Relaxed structures from a DFT study of the fcc Rh(111) / 4 atomic planes of CsCl-type RuAl(110) / fcc Rh(111) junction

They can include metastable forms and reference structures, such as a clean host or a free molecule. Learned potentials proposed many of the starting structures, and made any amorphous part.

The stack (Al20Rh100Ru20), relaxed in r2SCAN under constraints:
140
Lattice="5.3055 0 0 -1.4699 11.8174 0 0 0 42" pbc="T T F"
Rh 0.011 1.649 6.5
Rh 2.664 1.649 6.5
Rh 1.309 4.013 6.5
Rh 3.962 4.013 6.5
Rh -0.046 6.376 6.5
Rh 2.607 6.376 6.5
Rh 1.252 8.74 6.5
Rh 3.904 8.74 6.5
Rh -0.103 11.103 6.5
Rh 2.549 11.103 6.5
Rh 1.341 0.847 8.693
Rh 3.994 0.847 8.693
Rh -0.014 3.21 8.693
Rh 2.639 3.21 8.693
Rh 1.284 5.574 8.693
Rh 3.937 5.574 8.693
Rh -0.071 7.937 8.693
Rh 2.581 7.937 8.693
Rh 1.226 10.301 8.693
Rh 3.879 10.301 8.693
Rh -0.024 4.766 10.844
Rh 2.624 4.763 10.846
Rh 1.252 7.14 10.849
Rh 0.017 0.039 10.876
Rh 2.676 0.043 10.879
Rh 1.329 2.392 10.858
Rh 3.986 2.398 10.864
Rh 3.902 7.138 10.85
Rh -0.107 9.503 10.871
Rh 2.541 9.502 10.871
Rh 1.324 3.951 13.042
Rh 3.973 3.959 13.016
Rh -0.069 6.337 13.008
Rh 2.583 6.329 13.03
Rh 0.019 1.595 13.088
Rh 2.677 1.599 13.075
Rh 1.212 8.707 13.076
Rh 3.86 8.703 13.054
Rh -0.121 11.061 13.089
Rh 2.529 11.057 13.108
Rh 0.025 3.221 15.233
Rh 1.25 5.558 15.174
Rh 3.917 5.566 15.175
Rh -0.152 7.884 15.239
Rh 1.358 0.869 15.283
Rh 2.694 3.249 15.285
Rh 2.477 7.859 15.295
Rh 3.792 10.225 15.287
Rh 4.011 0.836 15.38
Rh 1.147 10.264 15.39
Al 1.598 4.338 17.44
Ru 4.243 4.305 17.413
Ru 0.953 6.794 17.422
Ru 2.443 1.942 17.466
Al -0.195 1.968 17.474
Al 3.595 6.757 17.451
Al 0.073 9.123 17.485
Ru 2.738 9.154 17.473
Ru -0.8 11.454 17.451
Al 1.855 11.456 17.522
Ru 0.753 3.174 19.525
Ru 2.592 5.547 19.501
Ru -0.872 7.921 19.535
Ru 4.235 0.814 19.574
Al 3.402 3.178 19.615
Al -0.062 5.546 19.555
Al 1.785 7.918 19.625
Ru 0.95 10.279 19.579
Al 1.578 0.81 19.67
Al 3.607 10.284 19.676
Al -0.132 2.01 21.641
Al 1.689 4.375 21.591
Al 3.495 6.719 21.597
Ru 2.516 2.012 21.732
Ru 4.338 4.371 21.688
Ru 0.847 6.724 21.693
Al 0.015 9.088 21.653
Ru 2.671 9.082 21.743
Al 1.855 11.454 21.712
Ru -0.797 11.457 21.766
Al -0.064 5.546 23.745
Al 1.679 0.849 23.816
Ru 4.342 0.887 23.843
Ru 0.819 3.244 23.794
Al 3.459 3.214 23.78
Ru 2.586 5.544 23.816
Ru -0.945 7.849 23.801
Al 1.723 7.876 23.794
Al 3.517 10.247 23.826
Ru 0.857 10.215 23.855
Rh 4.521 4.357 25.875
Rh 0.61 6.747 25.889
Rh 0.543 1.951 25.972
Rh 3.219 1.976 26.022
Rh 1.862 4.319 25.98
Rh 3.263 6.781 25.983
Rh 1.927 9.13 26.039
Rh -0.709 9.158 25.982
Rh 0.511 11.475 26.093
Rh 3.15 11.466 26.091
Rh 0.648 0.422 28.237
Rh 1.928 2.795 28.212
Rh 4.584 2.799 28.19
Rh 0.597 5.149 28.158
Rh 3.253 5.153 28.177
Rh -0.726 7.509 28.193
Rh 1.922 7.504 28.18
Rh 3.227 9.861 28.226
Rh 3.302 0.43 28.258
Rh 0.57 9.869 28.252
Rh 1.969 1.23 30.416
Rh 4.624 1.233 30.417
Rh 0.609 3.594 30.396
Rh 3.266 3.595 30.395
Rh 1.92 5.949 30.391
Rh -0.727 5.952 30.387
Rh 0.584 8.307 30.403
Rh 3.232 8.302 30.409
Rh -0.779 10.673 30.421
Rh 1.878 10.676 30.423
Rh 0.648 2.03 32.574
Rh 3.301 2.03 32.574
Rh 1.946 4.393 32.574
Rh 4.599 4.393 32.574
Rh 0.591 6.756 32.574
Rh 3.244 6.756 32.574
Rh -0.764 9.12 32.574
Rh 1.889 9.12 32.574
Rh 0.534 11.483 32.574
Rh 3.186 11.483 32.574
Rh 0.674 0.469 34.766
Rh 3.326 0.469 34.766
Rh 1.971 2.832 34.766
Rh 4.624 2.832 34.766
Rh 0.616 5.196 34.766
Rh 3.269 5.196 34.766
Rh -0.739 7.559 34.766
Rh 1.914 7.559 34.766
Rh 0.559 9.923 34.766
Rh 3.212 9.923 34.766

The stack (Al20Rh100Ru20), relaxed in r2SCAN under constraints:
140
Lattice="5.3055 0 0 -1.4699 11.8174 0 0 0 42" pbc="T T F"
Rh 0.011 1.649 6.5
Rh 2.664 1.649 6.5
Rh 1.309 4.013 6.5
Rh 3.962 4.013 6.5
Rh -0.046 6.376 6.5
Rh 2.607 6.376 6.5
Rh 1.252 8.74 6.5
Rh 3.904 8.74 6.5
Rh -0.103 11.103 6.5
Rh 2.549 11.103 6.5
Rh 1.341 0.847 8.693
Rh 3.994 0.847 8.693
Rh -0.014 3.21 8.693
Rh 2.639 3.21 8.693
Rh 1.284 5.574 8.693
Rh 3.937 5.574 8.693
Rh -0.071 7.937 8.693
Rh 2.581 7.937 8.693
Rh 1.226 10.301 8.693
Rh 3.879 10.301 8.693
Rh 2.664 0.05 10.85
Rh -0.082 9.494 10.844
Rh 2.567 9.49 10.845
Rh 0.009 0.048 10.851
Rh 1.306 2.412 10.871
Rh 3.954 2.412 10.871
Rh -0.041 4.766 10.875
Rh 2.618 4.769 10.879
Rh 1.272 7.119 10.858
Rh 3.929 7.125 10.863
Rh 1.267 8.68 13.041
Rh 3.916 8.687 13.016
Rh -0.127 11.065 13.009
Rh 2.525 11.057 13.031
Rh -0.032 1.612 13.055
Rh 2.625 1.616 13.077
Rh 1.292 3.97 13.089
Rh 3.942 3.966 13.108
Rh -0.038 6.323 13.087
Rh 2.62 6.327 13.073
Rh 1.261 0.792 15.243
Rh -0.032 7.95 15.233
Rh 1.192 10.287 15.177
Rh 3.859 10.294 15.176
Rh 3.891 0.768 15.298
Rh -0.101 3.133 15.286
Rh 1.301 5.596 15.279
Rh 2.637 7.977 15.279
Rh 2.56 3.17 15.392
Rh 3.953 5.561 15.376
Ru 0.613 4.362 17.447
Ru 4.177 9.034 17.413
Al 1.539 9.069 17.439
Ru 0.9 11.525 17.429
Al 1.482 2.031 17.487
Ru 4.151 2.062 17.477
Al 3.265 4.363 17.52
Al -0.25 6.697 17.464
Ru 2.386 6.672 17.457
Al 3.543 11.487 17.462
Ru 0.687 7.906 19.516
Ru 2.527 10.28 19.509
Ru 0.545 0.836 19.551
Al 3.202 0.829 19.645
Ru 2.361 3.18 19.579
Al 1.523 5.539 19.65
Ru 4.181 5.546 19.558
Al 3.333 7.908 19.61
Al -0.13 10.275 19.558
Al -0.28 3.195 19.676
Al -0.201 6.742 21.619
Al 1.603 9.087 21.591
Al 3.425 11.451 21.618
Al 1.453 2.007 21.709
Al 3.293 4.372 21.659
Ru 2.447 6.735 21.711
Ru -1.039 9.101 21.687
Ru 0.776 11.446 21.713
Ru 4.102 2 21.757
Ru 0.634 4.375 21.752
Al 3.363 7.92 23.747
Ru 0.419 0.754 23.834
Al 3.082 0.793 23.805
Al -0.221 3.21 23.826
Al 1.572 5.586 23.807
Ru 4.242 5.611 23.809
Ru 0.711 7.923 23.82
Ru 2.478 10.222 23.791
Al -0.16 10.252 23.776
Ru 2.446 3.245 23.857
Rh 2.698 6.716 25.896
Rh 4.091 9.107 25.871
Rh 1.382 4.33 26.043
Rh 4.019 4.303 25.989
Rh 0.044 6.679 25.986
Rh 1.446 9.143 25.982
Rh 0.091 11.489 26.013
Rh 2.766 11.512 25.969
Rh 0.162 1.995 26.086
Rh 2.801 1.986 26.093
Rh 4.132 1.222 28.235
Rh 0.083 3.599 28.227
Rh 1.386 5.957 28.182
Rh 4.034 5.952 28.195
Rh 0.055 8.31 28.176
Rh 2.711 8.313 28.159
Rh -1.276 10.664 28.187
Rh 1.38 10.667 28.209
Rh 1.478 1.213 28.255
Rh 2.739 3.591 28.253
Rh 0.156 0.411 30.416
Rh 2.81 0.413 30.415
Rh 1.431 2.785 30.423
Rh 4.089 2.788 30.421
Rh 0.077 5.16 30.409
Rh 2.725 5.154 30.404
Rh 1.389 7.513 30.391
Rh 4.035 7.51 30.387
Rh 0.043 9.867 30.394
Rh 2.7 9.868 30.395
Rh 0.122 1.978 32.574
Rh 2.775 1.978 32.574
Rh 1.42 4.342 32.574
Rh 4.073 4.342 32.574
Rh 0.065 6.705 32.574
Rh 2.718 6.705 32.574
Rh 1.363 9.069 32.574
Rh 4.015 9.069 32.574
Rh 0.008 11.432 32.574
Rh 2.66 11.432 32.574
Rh 1.452 1.176 34.766
Rh 4.105 1.176 34.766
Rh 0.097 3.539 34.766
Rh 2.75 3.539 34.766
Rh 1.395 5.903 34.766
Rh 4.048 5.903 34.766
Rh 0.04 8.266 34.766
Rh 2.692 8.266 34.766
Rh -1.315 10.63 34.766
Rh 1.337 10.63 34.766

The stack (Al20Rh100Ru20), relaxed in r2SCAN under constraints:
140
Lattice="5.3055 0 0 -1.4699 11.8174 0 0 0 42" pbc="T T F"
Rh 0.011 1.649 6.5
Rh 2.664 1.649 6.5
Rh 1.309 4.013 6.5
Rh 3.962 4.013 6.5
Rh -0.046 6.376 6.5
Rh 2.607 6.376 6.5
Rh 1.252 8.74 6.5
Rh 3.904 8.74 6.5
Rh -0.103 11.103 6.5
Rh 2.549 11.103 6.5
Rh 1.341 0.847 8.693
Rh 3.994 0.847 8.693
Rh -0.014 3.21 8.693
Rh 2.639 3.21 8.693
Rh 1.284 5.574 8.693
Rh 3.937 5.574 8.693
Rh -0.071 7.937 8.693
Rh 2.581 7.937 8.693
Rh 1.226 10.301 8.693
Rh 3.879 10.301 8.693
Rh 1.324 2.401 10.846
Rh 3.981 2.404 10.844
Rh 0.032 0.029 10.856
Rh 2.689 0.034 10.861
Rh -0.049 4.777 10.852
Rh 2.603 4.775 10.853
Rh 1.244 7.138 10.872
Rh 3.902 7.139 10.873
Rh -0.09 9.496 10.878
Rh 2.557 9.492 10.874
Rh 0.025 1.589 13.04
Rh 2.673 1.596 13.013
Rh 1.279 3.966 13.032
Rh 3.933 3.975 13.017
Rh -0.085 6.342 13.082
Rh 2.566 6.339 13.057
Rh 1.235 8.694 13.107
Rh 3.891 8.697 13.088
Rh 2.559 11.048 13.082
Rh -0.089 11.055 13.069
Rh 4.028 0.856 15.215
Rh -0.06 3.185 15.185
Rh 2.607 3.196 15.176
Rh 1.392 0.882 15.285
Rh 1.172 5.491 15.286
Rh 3.847 5.514 15.27
Rh 2.506 7.874 15.277
Rh 3.909 10.337 15.284
Rh -0.141 7.906 15.393
Rh 1.251 10.299 15.368
Ru 3.029 1.938 17.418
Ru -0.256 4.424 17.433
Ru 3.278 9.077 17.444
Al 0.382 1.97 17.457
Al 2.379 4.382 17.454
Al 4.154 6.747 17.481
Ru 1.516 6.772 17.457
Al 0.637 9.082 17.515
Ru -0.249 11.388 17.473
Al 2.423 11.417 17.467
Ru 4.832 0.805 19.546
Ru 1.368 3.172 19.519
Ru 3.219 5.544 19.528
Al 2.176 0.813 19.636
Al 4.024 3.173 19.569
Al 0.574 5.546 19.624
Ru -0.275 7.906 19.555
Al 2.381 7.913 19.645
Ru 1.545 10.277 19.567
Al -1.12 10.261 19.664
Al 0.477 1.99 21.646
Al 2.31 4.362 21.603
Al 4.117 6.713 21.619
Al 0.614 9.072 21.636
Ru 3.129 2.004 21.726
Ru -0.356 4.347 21.704
Ru 1.464 6.714 21.708
Ru 3.275 9.079 21.735
Ru -0.179 11.446 21.75
Al 2.471 11.453 21.696
Al 2.25 0.829 23.803
Ru 1.445 3.242 23.796
Al 4.08 3.209 23.809
Al 0.556 5.548 23.758
Ru 3.225 5.558 23.817
Ru -0.321 7.862 23.818
Al 2.341 7.878 23.775
Al -1.193 10.238 23.814
Ru 1.442 10.195 23.824
Ru 4.904 0.848 23.857
Rh 0.032 4.313 25.923
Rh 1.413 6.706 25.87
Rh 1.375 1.928 25.996
Rh 2.676 4.276 25.98
Rh 4.07 6.723 25.992
Rh 0.122 9.129 25.985
Rh 2.757 9.104 25.96
Rh 4.044 1.953 26.078
Rh -1.3 11.428 26.091
Rh 1.368 11.447 26.059
Rh 2.739 1.212 28.229
Rh 1.379 3.565 28.206
Rh 4.034 3.575 28.197
Rh 0.05 5.927 28.161
Rh 2.698 5.924 28.18
Rh 1.374 8.278 28.178
Rh 4.026 8.282 28.202
Rh 2.669 10.641 28.237
Rh 0.021 10.651 28.232
Rh 0.091 1.205 28.26
Rh 1.44 0.399 30.42
Rh 4.088 0.396 30.422
Rh 0.07 2.767 30.41
Rh 2.727 2.772 30.414
Rh 1.377 5.125 30.39
Rh 4.036 5.13 30.396
Rh 0.044 7.483 30.393
Rh 2.691 7.482 30.391
Rh 1.343 9.843 30.41
Rh 3.995 9.844 30.41
Rh 1.419 1.955 32.574
Rh 4.072 1.955 32.574
Rh 0.064 4.319 32.574
Rh 2.717 4.319 32.574
Rh 1.362 6.682 32.574
Rh 4.014 6.682 32.574
Rh 0.006 9.046 32.574
Rh 2.659 9.046 32.574
Rh -1.349 11.409 32.574
Rh 1.304 11.409 32.574
Rh 0.096 1.153 34.766
Rh 2.749 1.153 34.766
Rh 1.394 3.516 34.766
Rh 4.046 3.516 34.766
Rh 0.039 5.88 34.766
Rh 2.691 5.88 34.766
Rh 1.336 8.243 34.766
Rh 3.989 8.243 34.766
Rh -0.019 10.607 34.766
Rh 2.634 10.607 34.766

One of the parted halves (Al20Rh50Ru20), relaxed in r2SCAN with the first 20 atoms held:
90
Lattice="5.3055 0 0 -1.4699 11.8174 0 0 0 42" pbc="T T F"
Rh 0.011 1.649 6.5
Rh 2.664 1.649 6.5
Rh 1.309 4.013 6.5
Rh 3.962 4.013 6.5
Rh -0.046 6.376 6.5
Rh 2.607 6.376 6.5
Rh 1.252 8.74 6.5
Rh 3.904 8.74 6.5
Rh -0.103 11.103 6.5
Rh 2.549 11.103 6.5
Rh 1.341 0.847 8.693
Rh 3.994 0.847 8.693
Rh -0.014 3.21 8.693
Rh 2.639 3.21 8.693
Rh 1.284 5.574 8.693
Rh 3.937 5.574 8.693
Rh -0.071 7.937 8.693
Rh 2.581 7.937 8.693
Rh 1.226 10.301 8.693
Rh 3.879 10.301 8.693
Rh 2.664 0.049 10.85
Rh -0.082 9.493 10.845
Rh 2.567 9.49 10.846
Rh 0.009 0.047 10.85
Rh 1.305 2.412 10.87
Rh 3.954 2.411 10.87
Rh -0.041 4.767 10.875
Rh 2.618 4.77 10.878
Rh 1.271 7.12 10.858
Rh 3.928 7.125 10.864
Rh 1.266 8.678 13.044
Rh 3.916 8.687 13.018
Rh -0.127 11.064 13.009
Rh 2.525 11.055 13.032
Rh -0.034 1.611 13.052
Rh 2.622 1.616 13.075
Rh 1.289 3.97 13.084
Rh 3.939 3.967 13.106
Rh -0.039 6.323 13.087
Rh 2.618 6.327 13.072
Rh 1.255 0.795 15.242
Rh -0.033 7.95 15.239
Rh 1.19 10.287 15.178
Rh 3.858 10.294 15.181
Rh 3.885 0.771 15.289
Rh -0.105 3.136 15.283
Rh 1.298 5.596 15.278
Rh 2.637 7.977 15.281
Rh 2.555 3.173 15.382
Rh 3.951 5.564 15.374
Ru 0.601 4.367 17.445
Ru 4.17 9.035 17.426
Al 1.525 9.064 17.442
Ru 0.888 11.519 17.432
Al 1.479 2.035 17.479
Ru 4.145 2.062 17.471
Al 3.257 4.368 17.513
Al -0.266 6.697 17.47
Ru 2.369 6.675 17.464
Al 3.532 11.487 17.453
Ru 0.538 0.83 19.54
Ru 0.674 7.906 19.533
Ru 2.523 10.277 19.511
Al 3.199 0.831 19.622
Ru 2.354 3.187 19.572
Ru 4.162 5.55 19.569
Al 3.319 7.906 19.617
Al -0.131 10.276 19.559
Al -0.29 3.197 19.654
Al 1.503 5.541 19.65
Al 1.607 9.095 21.634
Al 3.44 11.456 21.637
Al 1.442 2.006 21.676
Ru 4.091 2 21.7
Ru 0.606 4.369 21.712
Al 3.259 4.368 21.688
Al -0.228 6.732 21.67
Ru 2.428 6.736 21.696
Ru -1.042 9.101 21.666
Ru 0.785 11.452 21.669
Al -0.132 10.277 23.75
Ru 0.503 0.812 23.77
Al 3.15 0.816 23.763
Al -0.31 3.184 23.785
Ru 2.346 3.184 23.797
Al 1.524 5.554 23.782
Ru 4.174 5.556 23.794
Ru 0.704 7.925 23.768
Al 3.363 7.921 23.759
Ru 2.521 10.277 23.755

One of the parted halves (Al20Rh50Ru20, net moment 6.2 μB), relaxed in r2SCAN with the first 20 atoms held:
90
Lattice="5.3055 0 0 -1.4699 11.8174 0 0 0 42" pbc="T T F"
Rh 0.011 1.649 6.5
Rh 2.664 1.649 6.5
Rh 1.309 4.013 6.5
Rh 3.962 4.013 6.5
Rh -0.046 6.376 6.5
Rh 2.607 6.376 6.5
Rh 1.252 8.74 6.5
Rh 3.904 8.74 6.5
Rh -0.103 11.103 6.5
Rh 2.549 11.103 6.5
Rh 1.341 0.847 8.693
Rh 3.994 0.847 8.693
Rh -0.014 3.21 8.693
Rh 2.639 3.21 8.693
Rh 1.284 5.574 8.693
Rh 3.937 5.574 8.693
Rh -0.071 7.937 8.693
Rh 2.581 7.937 8.693
Rh 1.226 10.301 8.693
Rh 3.879 10.301 8.693
Rh -0.081 9.494 10.848
Rh 2.567 9.49 10.849
Rh 0.009 0.047 10.854
Rh 2.664 0.05 10.853
Rh 1.305 2.412 10.874
Rh 3.954 2.411 10.875
Rh -0.041 4.766 10.879
Rh 2.619 4.769 10.882
Rh 1.272 7.12 10.861
Rh 3.929 7.125 10.867
Rh 1.267 8.678 13.043
Rh 3.916 8.687 13.019
Rh -0.128 11.064 13.012
Rh 2.524 11.055 13.034
Rh -0.033 1.61 13.056
Rh 2.623 1.615 13.08
Rh 1.291 3.969 13.086
Rh 3.941 3.966 13.109
Rh -0.037 6.322 13.087
Rh 2.62 6.326 13.073
Rh -0.032 7.949 15.236
Rh 1.188 10.286 15.181
Rh 3.856 10.291 15.181
Rh 1.256 0.793 15.251
Rh 3.887 0.769 15.293
Rh -0.101 3.138 15.285
Rh 1.301 5.597 15.281
Rh 2.638 7.975 15.282
Rh 2.559 3.173 15.388
Rh 3.953 5.564 15.372
Ru 0.624 4.361 17.448
Ru -1.115 9.032 17.426
Al 1.546 9.062 17.444
Ru 0.915 11.519 17.436
Al 1.501 2.031 17.484
Ru 4.168 2.058 17.474
Al 3.28 4.364 17.515
Al -0.245 6.693 17.469
Ru 2.39 6.67 17.466
Al 3.558 11.485 17.454
Ru 0.562 0.827 19.541
Ru 0.697 7.901 19.533
Ru 2.548 10.273 19.511
Al 3.224 0.827 19.628
Ru 2.379 3.184 19.574
Ru 4.186 5.546 19.569
Al 3.342 7.902 19.618
Al -0.106 10.272 19.562
Al -0.266 3.193 19.658
Al 1.526 5.536 19.653
Al 1.631 9.092 21.63
Al 3.465 11.452 21.634
Al 1.467 2.002 21.675
Ru 4.116 1.996 21.707
Ru 0.631 4.365 21.717
Al 3.284 4.365 21.686
Al -0.204 6.727 21.669
Ru 2.451 6.733 21.7
Ru -1.018 9.096 21.67
Ru 0.81 11.448 21.675
Ru 0.527 0.807 23.773
Al 3.174 0.813 23.768
Al -0.282 3.18 23.789
Ru 2.373 3.181 23.8
Ru 4.196 5.55 23.798
Al 1.546 5.55 23.785
Ru 0.731 7.921 23.77
Al 3.388 7.916 23.763
Al -0.106 10.272 23.754
Ru 2.547 10.273 23.756

One of the parted halves (Rh50), relaxed in r2SCAN with the first 20 atoms held:
50
Lattice="5.3055 0 0 -1.4699 11.8174 0 0 0 42" pbc="T T F"
Rh 0.122 1.978 32.574
Rh 2.775 1.978 32.574
Rh 1.42 4.342 32.574
Rh 4.073 4.342 32.574
Rh 0.065 6.705 32.574
Rh 2.718 6.705 32.574
Rh 1.363 9.069 32.574
Rh 4.015 9.069 32.574
Rh 0.008 11.432 32.574
Rh 2.66 11.432 32.574
Rh 1.452 1.176 34.766
Rh 4.105 1.176 34.766
Rh 0.097 3.539 34.766
Rh 2.75 3.539 34.766
Rh 1.395 5.903 34.766
Rh 4.048 5.903 34.766
Rh 0.04 8.266 34.766
Rh 2.692 8.266 34.766
Rh -1.315 10.63 34.766
Rh 1.337 10.63 34.766
Rh 0.141 2.023 26.054
Rh 2.794 2.023 26.053
Rh 1.439 4.386 26.054
Rh 4.092 4.387 26.053
Rh 0.084 6.75 26.053
Rh 2.737 6.75 26.053
Rh 1.382 9.114 26.053
Rh 4.034 9.114 26.053
Rh 0.027 11.477 26.053
Rh 2.679 11.477 26.053
Rh 1.47 1.219 28.203
Rh 4.123 1.219 28.202
Rh 0.115 3.583 28.202
Rh 2.768 3.583 28.202
Rh 1.413 5.946 28.203
Rh 4.066 5.946 28.202
Rh 0.058 8.31 28.202
Rh 2.71 8.31 28.202
Rh -1.298 10.673 28.202
Rh 1.355 10.673 28.202
Rh 0.148 0.417 30.391
Rh 2.8 0.418 30.391
Rh 1.446 2.781 30.391
Rh 4.098 2.781 30.391
Rh 0.09 5.144 30.391
Rh 2.743 5.144 30.391
Rh 1.388 7.508 30.391
Rh 4.041 7.508 30.391
Rh 0.033 9.871 30.391
Rh 2.686 9.871 30.391
